Relaxed structures from a DFT study of an O vacancy holding one H in amorphous In-Zn oxide (In:Zn = 5:1)

They can include metastable forms and reference structures, such as a clean host or a free molecule. Learned potentials proposed many of the starting structures, and made any amorphous part.

A periodic cell (HIn60O101Zn12, charge +1), relaxed in r2SCAN:
174
Lattice="13.3101 0 0 0 13.3101 0 0 0 13.3101" pbc="T T T"
O 12.543 5.509 0.049
O 12.073 12.659 0.114
In 2.364 8.804 0.152
In 12.745 10.544 0.331
O 6.647 0.27 0.47
In 5.611 2.142 0.531
In 9.852 2.487 0.546
O 4.924 6.961 0.477
O 2.93 12.565 0.543
O 3.522 2.159 0.739
H 5.646 6.364 0.726
Zn 11.13 6.739 0.814
O 8.024 8.786 0.864
O 0.249 1.778 1.021
In 7.857 5.074 0.977
In 5.795 8.9 0.97
O 9.644 12.042 0.957
In 13.252 3.831 1.092
In 3.303 5.293 1.091
O 2.054 6.996 1.239
O 7.692 2.998 1.317
O 1.112 9.992 1.415
In 2.072 0.922 1.52
O 3.858 9.316 1.689
In 9.593 10.14 1.713
O 9.474 6.096 1.881
In 8.028 13.04 1.887
O 11.23 3.482 1.963
In 2.982 11.236 2.123
In 11.39 12.873 2.069
O 9.868 1.077 2.175
O 11.845 10.831 2.346
O 12.005 6.758 2.619
O 7.721 11.103 2.603
O 5.409 1.912 2.712
O 0.997 4.717 2.733
O 1.272 12.481 2.724
In 8.182 7.65 2.772
O 4.201 4.959 2.896
In 0.805 6.837 2.928
O 6.144 8.582 3.033
O 9.815 8.799 3.219
In 10.736 5.032 3.314
In 7.464 2.727 3.392
O 4.579 11.836 3.425
O 2.143 1.934 3.473
In 0.327 10.47 3.461
In 6.142 5.659 3.592
In 4.002 3.084 3.732
O 12.157 0.44 3.81
O 7.518 0.673 3.757
In 10.887 2.129 3.82
In 3.905 8.412 3.774
O 2.397 10.07 3.911
In 5.368 0.297 4.12
In 6.377 10.559 4.057
O 9.265 3.528 4.179
O 0.02 8.508 4.277
In 0.871 3.455 4.403
In 11.324 7.996 4.389
In 0.847 0.152 4.5
O 2.321 7.056 4.49
O 6.175 3.822 4.629
O 12.141 3.768 4.581
O 7.771 6.78 4.653
O 4.994 6.849 4.935
O 9.672 11.758 5.011
O 10.777 6.05 5.134
O 4.766 9.661 5.302
O 13.147 11.58 5.261
O 2.734 3.85 5.429
O 10.112 1.14 5.534
O 4.629 1.765 5.462
In 3.36 11.2 5.459
O 6.35 12.281 5.461
O 2.601 13.083 5.516
In 8.292 13.274 5.659
Zn 6.411 7.928 5.775
In 11.373 12.675 5.768
O 0.596 1.854 5.88
O 7.276 9.693 5.88
In 3.648 5.653 6.045
O 10.095 8.472 6.035
In 1.496 8.137 6.116
Zn 9.299 2.962 6.208
In 2.685 1.725 6.337
Zn 11.856 4.864 6.354
In 9.03 6.516 6.354
In 9.225 10.326 6.443
In 5.989 2.923 6.642
O 7.739 1.778 6.691
O 1.944 10.117 6.71
Zn 13.227 10.445 6.968
O 12.973 8.264 7.122
O 8.239 4.62 7.156
In 6.222 10.989 7.224
O 10.922 3.356 7.258
O 5.086 4.668 7.272
Zn 12.42 1.969 7.398
O 2.863 7.017 7.362
O 11.292 10.739 7.445
O 7.231 7.262 7.473
O 4.318 11.793 7.533
O 8.161 11.972 7.486
O 11.959 0.111 7.61
O 13.283 5.111 7.624
O 10.524 6.45 7.976
In 10.973 8.582 7.995
O 3.093 1.303 8.229
In 6.562 5.518 8.522
O 9.077 9.45 8.503
O 5.826 1.749 8.623
In 2.536 10.91 8.567
Zn 7.763 1.377 8.652
In 9.744 4.58 8.71
In 13.242 6.816 8.768
O 0.412 10.931 8.943
In 4.585 0.051 8.976
O 0.176 2.213 9.036
In 11.933 12.074 9.188
Zn 13.022 3.999 9.271
In 7.358 8.377 9.264
O 6.601 10.345 9.279
In 3.462 7.56 9.388
O 1.445 8.059 9.422
O 3.895 9.591 9.35
In 8.571 11.358 9.551
O 8.651 2.86 9.67
O 5.587 7.147 9.796
O 8.555 0.162 9.899
In 1.839 1.377 9.855
O 8.323 5.658 9.936
O 11.99 8.401 9.874
O 2.79 12.497 9.952
O 11.137 3.779 10.053
Zn 5.062 2.689 10.203
O 5.829 4.449 10.203
O 13.17 5.532 10.528
O 10.599 10.977 10.491
In 10.234 1.839 10.618
In 0.486 9.418 10.591
O 3.254 2.641 10.678
O 5.553 12.599 10.68
O 11.576 0.24 10.763
In 4.948 10.559 10.876
O 8.507 8.536 11.064
In 7.631 3.908 11.231
O 3.119 6.578 11.297
In 10.59 8.846 11.339
In 5.075 5.889 11.646
Zn 8.582 6.664 11.64
In 7.238 0.187 11.731
O 1.369 0.714 11.769
O 6.393 2.205 11.776
In 11.301 4.859 11.808
O 0.285 11.07 11.807
O 8.265 11.538 11.755
O 3.089 10.174 12.015
In 2.17 12.077 11.979
In 1.088 6.167 12.111
O 10.451 6.843 12.231
In 10.251 12.306 12.198
O 9.304 0.997 12.393
In 12.815 1.048 12.442
O 0.644 8.211 12.352
O 5.94 9.596 12.377
Zn 7.836 9.797 12.429
O 11.561 2.699 12.476
Zn 3.044 3.124 12.453
O 7.084 5.769 12.472
O 9.261 4.182 12.654
O 4.663 4.324 13.074
O 1.736 4.43 13.171
O 10.886 9.669 13.221

A periodic cell (HIn60O101Zn12, charge +1), relaxed in HSE06:
174
Lattice="13.3101 0 0 0 13.3101 0 0 0 13.3101" pbc="T T T"
O 12.538 5.475 0.029
O 12.052 12.681 0.122
In 2.344 8.841 0.211
In 12.712 10.577 0.354
O 6.668 0.243 0.472
In 5.632 2.086 0.546
In 9.845 2.483 0.547
H 5.729 6.456 0.498
O 4.946 7.021 0.453
O 2.882 12.571 0.542
O 3.567 2.121 0.686
Zn 11.127 6.71 0.813
O 0.317 1.854 0.935
O 8.008 8.8 0.872
In 7.832 5.065 0.988
In 5.784 8.943 0.99
O 9.64 12.024 0.96
In 13.291 3.879 1.126
In 3.39 5.407 1.087
O 7.678 2.995 1.327
O 2.144 7.076 1.382
O 1.077 10.019 1.427
In 2.087 0.952 1.507
O 3.861 9.37 1.721
In 9.565 10.128 1.704
O 9.465 6.069 1.881
In 8.032 13.028 1.896
O 11.244 3.467 1.958
In 2.974 11.278 2.144
In 11.362 12.866 2.076
O 9.863 1.074 2.167
O 11.84 10.85 2.36
O 12.009 6.738 2.618
O 7.726 11.112 2.633
O 5.401 1.9 2.723
O 1.277 12.522 2.723
O 0.951 4.745 2.791
In 8.17 7.634 2.762
O 4.211 4.942 2.891
In 0.802 6.854 2.967
O 6.151 8.6 3.036
O 9.809 8.775 3.184
In 10.744 5.016 3.306
O 2.147 1.97 3.445
In 7.469 2.722 3.394
O 4.586 11.859 3.423
In 0.315 10.473 3.47
In 6.139 5.651 3.588
In 4.001 3.083 3.728
O 12.153 0.443 3.795
O 7.522 0.675 3.757
In 10.888 2.122 3.818
In 3.881 8.433 3.771
O 2.376 10.109 3.913
In 5.378 0.301 4.127
In 6.363 10.566 4.062
O 9.273 3.509 4.169
O 13.296 8.518 4.269
In 0.88 3.454 4.421
In 11.303 7.986 4.366
In 0.842 0.15 4.497
O 2.31 7.102 4.524
O 12.144 3.745 4.584
O 6.187 3.812 4.621
O 7.772 6.784 4.653
O 4.985 6.848 4.914
O 10.768 6.047 5.115
O 9.673 11.756 5.051
O 4.744 9.677 5.273
O 13.142 11.594 5.262
O 2.745 3.854 5.436
O 10.111 1.127 5.527
O 4.621 1.765 5.461
In 3.345 11.202 5.47
O 6.356 12.291 5.462
O 2.6 13.083 5.501
In 8.293 13.273 5.661
Zn 6.423 7.92 5.756
In 11.37 12.671 5.773
O 0.622 1.843 5.866
O 7.253 9.705 5.89
In 3.671 5.65 6.047
O 10.1 8.479 6.027
Zn 9.304 2.954 6.209
In 1.504 8.133 6.159
In 2.692 1.704 6.345
Zn 11.846 4.854 6.342
In 9.036 6.521 6.347
In 9.211 10.316 6.453
In 5.984 2.906 6.632
O 7.733 1.778 6.695
O 1.947 10.115 6.729
Zn 13.226 10.451 6.985
O 12.982 8.268 7.137
O 8.262 4.632 7.162
In 6.232 11.01 7.229
O 10.925 3.352 7.266
O 5.122 4.664 7.255
Zn 12.424 1.944 7.411
O 2.887 7.007 7.361
O 7.243 7.26 7.471
O 11.295 10.723 7.464
O 4.323 11.774 7.543
O 8.159 11.967 7.488
O 11.961 0.085 7.612
O 13.266 5.145 7.613
O 10.504 6.464 7.973
In 10.969 8.584 7.992
O 3.071 1.26 8.235
In 6.593 5.511 8.507
O 9.076 9.453 8.501
O 5.799 1.721 8.62
In 2.535 10.89 8.588
Zn 7.747 1.377 8.667
In 9.75 4.582 8.709
In 13.231 6.825 8.773
In 4.571 0.024 8.987
O 0.199 2.237 9.018
O 0.414 10.923 8.973
Zn 13.006 4.015 9.24
In 7.353 8.386 9.246
In 11.927 12.056 9.196
O 6.596 10.34 9.273
In 3.465 7.551 9.366
O 1.441 8.053 9.419
O 3.878 9.578 9.394
In 8.559 11.354 9.557
O 8.67 2.84 9.683
O 5.605 7.131 9.768
O 8.509 0.139 9.908
In 1.842 1.407 9.861
O 8.328 5.62 9.944
O 11.978 8.403 9.887
O 2.817 12.452 9.968
O 11.132 3.8 10.056
Zn 5.058 2.675 10.209
O 5.862 4.42 10.173
O 13.176 5.533 10.512
O 10.587 10.978 10.499
In 10.239 1.85 10.649
In 0.485 9.386 10.61
O 3.247 2.647 10.703
O 5.547 12.587 10.686
O 11.549 0.234 10.754
In 4.922 10.567 10.902
O 8.504 8.52 11.048
In 7.638 3.885 11.232
O 3.137 6.476 11.18
In 10.577 8.844 11.347
In 5.085 5.853 11.569
Zn 8.579 6.646 11.63
In 7.23 0.169 11.728
O 1.303 0.652 11.695
O 6.395 2.197 11.795
In 11.292 4.85 11.811
O 0.286 11.011 11.84
O 8.269 11.529 11.757
In 1.138 6.135 12.034
In 2.149 12.06 11.979
O 3.089 10.181 12.062
O 10.449 6.83 12.223
In 10.231 12.321 12.191
O 0.74 8.147 12.342
O 9.286 0.989 12.398
In 12.803 1.053 12.439
O 11.509 2.66 12.436
O 5.926 9.653 12.411
Zn 7.82 9.781 12.409
Zn 3.078 3.197 12.476
O 7.069 5.77 12.484
O 9.242 4.168 12.661
O 4.661 4.385 13.056
O 1.787 4.521 13.226
O 10.894 9.645 13.23

A periodic cell (HIn60O101Zn12, charge +1), relaxed in r2SCAN:
174
Lattice="13.3101 0 0 0 13.3101 0 0 0 13.3101" pbc="T T T"
O 12.472 5.463 0.053
O 12.07 12.666 0.116
In 2.598 8.725 0.219
In 12.804 10.572 0.322
O 6.604 0.244 0.462
In 5.59 2.137 0.51
In 9.767 2.508 0.532
O 2.938 12.602 0.506
O 3.503 2.207 0.733
In 5.808 8.421 0.686
Zn 11.097 6.666 0.796
O 8.115 8.827 0.811
O 0.281 1.861 0.939
In 7.641 5.045 0.907
O 9.617 12.021 0.969
In 13.262 3.887 1.088
In 3.406 5.517 1.06
O 7.659 2.938 1.284
O 1.196 9.996 1.346
In 2.063 0.934 1.478
O 4.142 9.441 1.69
In 9.626 10.115 1.708
O 9.434 5.979 1.808
O 2.403 7.28 1.941
In 7.99 13.024 1.876
O 11.19 3.451 1.959
In 3.023 11.23 2.05
In 11.355 12.854 2.07
O 9.832 1.06 2.156
O 11.854 10.809 2.325
O 11.954 6.754 2.634
In 8.27 7.562 2.593
O 7.683 11.07 2.626
O 5.367 1.919 2.702
O 6.181 7.833 2.695
O 1.28 12.467 2.688
O 0.906 4.709 2.773
O 4.089 4.97 2.906
In 0.743 6.793 3.085
In 10.75 5.027 3.301
O 9.759 8.787 3.262
In 7.397 2.775 3.365
In 0.343 10.445 3.418
O 2.098 1.902 3.455
In 5.996 5.705 3.475
O 4.502 11.883 3.485
In 3.685 8.25 3.554
O 7.499 0.706 3.731
In 3.939 3.075 3.7
O 12.138 0.443 3.789
In 10.835 2.126 3.781
O 2.378 10.023 3.834
In 6.3 10.585 4.008
In 5.362 0.329 4.117
O 9.202 3.589 4.187
O 13.295 8.516 4.299
In 0.836 3.417 4.411
H 8.346 5.457 4.413
In 11.3 7.994 4.41
In 0.837 0.126 4.464
O 8.007 6.372 4.513
O 12.098 3.742 4.57
O 6.107 3.857 4.614
O 2.204 6.907 4.693
O 4.957 6.835 4.92
O 4.746 9.527 5.037
O 9.669 11.778 4.974
O 10.763 6.05 5.17
O 13.123 11.561 5.224
O 2.701 3.798 5.432
In 3.349 11.147 5.37
O 6.354 12.291 5.429
O 10.106 1.165 5.524
O 4.575 1.745 5.455
In 8.294 0.003 5.612
O 2.515 13.012 5.594
O 7.199 9.701 5.847
In 11.37 12.679 5.766
O 0.557 1.824 5.87
Zn 6.04 8.082 5.924
In 3.605 5.62 6.013
O 10.077 8.492 6.062
Zn 9.281 2.993 6.205
In 1.484 8.099 6.226
Zn 11.863 4.816 6.303
In 2.64 1.676 6.351
In 9.174 10.344 6.38
In 9.058 6.628 6.469
O 7.707 1.821 6.649
In 5.917 2.922 6.62
O 1.972 10.101 6.674
Zn 13.237 10.464 6.926
O 8.283 4.727 7.176
O 12.943 8.308 7.151
In 6.264 11.094 7.236
O 10.904 3.364 7.259
O 5.072 4.68 7.285
O 3.009 7.092 7.316
Zn 12.398 1.951 7.384
O 7.174 7.326 7.396
O 11.285 10.779 7.42
O 4.323 11.797 7.492
O 8.187 12.025 7.451
O 11.942 0.1 7.62
O 13.265 5.107 7.582
In 10.971 8.726 8.05
O 10.585 6.55 8.112
O 3.115 1.384 8.256
O 9.027 9.499 8.44
In 6.556 5.549 8.512
In 2.54 10.953 8.515
Zn 7.739 1.354 8.597
O 5.809 1.768 8.614
In 9.76 4.607 8.722
In 13.017 6.789 8.751
O 0.431 10.873 8.916
In 4.57 0.064 8.978
O 0.175 2.19 9.013
Zn 12.997 3.968 9.21
O 6.58 10.385 9.247
In 11.977 12.055 9.205
In 3.48 7.497 9.297
In 7.337 8.418 9.264
O 3.794 9.559 9.361
O 1.385 7.801 9.506
In 8.581 11.373 9.543
O 8.666 2.831 9.572
O 5.641 7.177 9.747
O 8.521 0.166 9.874
In 1.84 1.399 9.88
O 12.02 8.454 9.916
O 2.765 12.528 9.912
O 11.116 3.748 10.043
O 8.307 5.636 9.984
Zn 4.999 2.739 10.17
O 5.863 4.464 10.229
O 13.082 5.474 10.496
O 10.584 10.984 10.462
In 10.205 1.801 10.589
In 0.62 9.329 10.615
O 5.523 12.573 10.667
O 11.563 0.226 10.765
O 3.229 2.653 10.759
O 3.195 6.061 10.79
In 4.922 10.523 10.866
O 8.549 8.569 11.008
In 7.633 3.792 11.126
In 10.601 8.845 11.365
In 7.2 0.161 11.722
O 1.295 0.665 11.739
O 6.354 2.165 11.731
In 5.11 5.95 11.65
In 1.312 6.123 11.718
Zn 8.532 6.69 11.672
O 8.259 11.547 11.743
In 11.293 4.861 11.78
O 0.286 11.004 11.755
O 3.111 10.208 12.019
In 2.161 12.069 11.954
O 10.432 6.831 12.212
O 5.984 9.457 12.24
In 10.243 12.294 12.201
O 9.258 0.983 12.377
In 12.766 1.081 12.436
O 11.443 2.693 12.447
O 0.962 8.061 12.367
Zn 7.841 9.81 12.417
Zn 3.109 3.286 12.504
O 9.061 4.226 12.617
O 6.947 6.366 12.728
O 4.82 4.366 13.15
O 1.828 4.673 13.201
O 4.205 7.199 13.242
O 10.944 9.699 13.214

A periodic cell (HIn60O101Zn12, charge +1), relaxed in HSE06:
174
Lattice="13.3101 0 0 0 13.3101 0 0 0 13.3101" pbc="T T T"
O 12.511 5.44 0.005
O 4.367 7.266 0.072
O 12.075 12.666 0.072
In 2.607 8.743 0.228
In 12.798 10.579 0.281
O 6.651 0.253 0.454
In 5.609 2.1 0.519
In 9.787 2.502 0.521
O 2.885 12.631 0.52
O 3.546 2.173 0.719
Zn 11.092 6.627 0.797
O 8.103 8.78 0.779
O 0.317 1.91 0.879
In 5.778 8.713 0.868
O 9.631 12.012 0.934
In 7.637 5.088 0.964
In 13.274 3.914 1.143
In 3.435 5.581 1.103
O 7.643 3.011 1.298
O 1.173 9.999 1.314
In 2.056 0.968 1.472
In 9.611 10.109 1.671
O 9.392 5.993 1.834
O 4.035 9.475 1.77
In 8.011 12.995 1.867
O 11.205 3.448 1.95
O 2.381 7.284 2.01
In 11.361 12.859 2.024
O 9.838 1.061 2.126
In 2.962 11.275 2.066
O 11.844 10.839 2.272
O 11.934 6.661 2.624
In 8.23 7.598 2.643
O 7.693 11.079 2.605
O 5.383 1.87 2.704
O 1.241 12.503 2.676
O 0.877 4.737 2.842
O 4.067 4.92 2.923
O 6.306 8.388 2.913
In 0.718 6.809 3.183
O 9.785 8.777 3.204
In 10.736 4.998 3.308
O 2.1 1.922 3.435
In 7.414 2.726 3.361
In 5.985 5.666 3.429
In 0.288 10.446 3.388
O 4.508 11.84 3.473
O 7.518 0.68 3.721
In 3.951 3.026 3.684
In 3.547 8.305 3.66
O 12.124 0.431 3.757
In 10.838 2.102 3.773
O 2.312 10.091 3.842
In 6.284 10.443 3.944
In 5.387 0.265 4.097
O 13.186 8.538 4.136
O 9.211 3.553 4.159
In 0.851 3.407 4.433
H 8.313 5.488 4.418
In 11.262 7.964 4.394
In 0.816 0.111 4.465
O 7.989 6.398 4.536
O 12.102 3.702 4.57
O 6.135 3.84 4.564
O 4.93 6.828 4.808
O 2.128 6.995 4.874
O 9.65 11.753 5.008
O 4.668 9.52 5.115
O 10.743 6.029 5.167
O 13.103 11.568 5.206
O 4.595 1.711 5.429
O 2.728 3.784 5.434
In 3.324 11.139 5.377
O 6.37 12.242 5.394
O 10.088 1.132 5.497
O 2.513 13.002 5.565
In 8.277 13.285 5.615
O 7.158 9.67 5.846
In 11.348 12.653 5.759
O 0.594 1.804 5.857
Zn 5.991 8.049 5.909
In 3.643 5.603 5.971
O 10.033 8.471 6.045
Zn 9.294 2.968 6.194
In 2.667 1.643 6.341
Zn 11.856 4.788 6.295
In 9.123 10.315 6.374
In 9.05 6.612 6.48
In 5.929 2.894 6.584
In 1.606 8.023 6.649
O 7.707 1.808 6.655
O 1.988 10.09 6.724
Zn 13.235 10.429 6.879
O 12.895 8.297 7.058
O 5.131 4.661 7.216
O 8.319 4.717 7.153
In 6.243 11.073 7.2
O 10.91 3.34 7.263
Zn 12.422 1.924 7.398
O 3.315 7.076 7.369
O 7.146 7.302 7.397
O 11.278 10.77 7.404
O 8.155 11.993 7.448
O 4.333 11.797 7.522
O 11.942 0.081 7.591
O 13.268 5.122 7.566
In 10.962 8.743 8.009
O 10.617 6.555 8.122
O 3.109 1.335 8.246
O 9.019 9.49 8.433
In 6.534 5.548 8.514
In 2.539 10.992 8.532
Zn 7.725 1.421 8.639
O 5.789 1.767 8.616
In 9.75 4.579 8.716
In 12.893 6.763 8.746
O 0.42 10.893 8.896
In 4.588 0.056 8.99
O 0.222 2.209 8.997
O 1.371 7.895 9.146
Zn 13.017 3.977 9.201
In 7.331 8.412 9.241
O 6.554 10.361 9.231
In 11.957 12.051 9.176
In 3.498 7.526 9.382
O 3.691 9.591 9.505
In 8.548 11.381 9.528
O 8.643 2.869 9.661
O 5.644 7.198 9.796
O 8.493 0.169 9.868
In 1.867 1.414 9.882
O 8.314 5.661 9.889
O 12.013 8.458 9.895
O 2.802 12.522 9.938
O 11.134 3.765 10.026
Zn 5.011 2.753 10.188
O 5.826 4.489 10.205
O 10.571 10.986 10.435
O 13.103 5.498 10.484
In 0.628 9.295 10.499
In 10.192 1.832 10.625
O 11.532 0.23 10.728
O 5.551 12.585 10.672
O 3.226 2.673 10.775
O 3.14 6.19 10.915
In 4.934 10.556 10.914
O 8.555 8.549 10.987
In 7.601 3.922 11.205
In 10.605 8.855 11.346
Zn 8.602 6.676 11.592
In 7.22 0.191 11.711
O 1.27 0.619 11.682
In 5.087 5.97 11.686
O 0.343 10.92 11.729
O 8.263 11.544 11.717
O 6.372 2.214 11.77
In 11.264 4.812 11.796
In 1.232 6.056 11.836
In 2.162 12.051 11.963
O 10.468 6.829 12.199
O 1.076 8.067 12.238
O 3.219 10.28 12.17
In 10.233 12.307 12.163
O 5.988 9.522 12.319
O 9.261 0.971 12.38
In 12.779 1.072 12.405
O 11.456 2.644 12.413
Zn 7.855 9.792 12.386
Zn 3.131 3.31 12.535
O 7.084 5.866 12.454
O 9.206 4.163 12.599
O 4.745 4.427 13.159
O 10.95 9.688 13.186
O 1.845 4.686 13.293
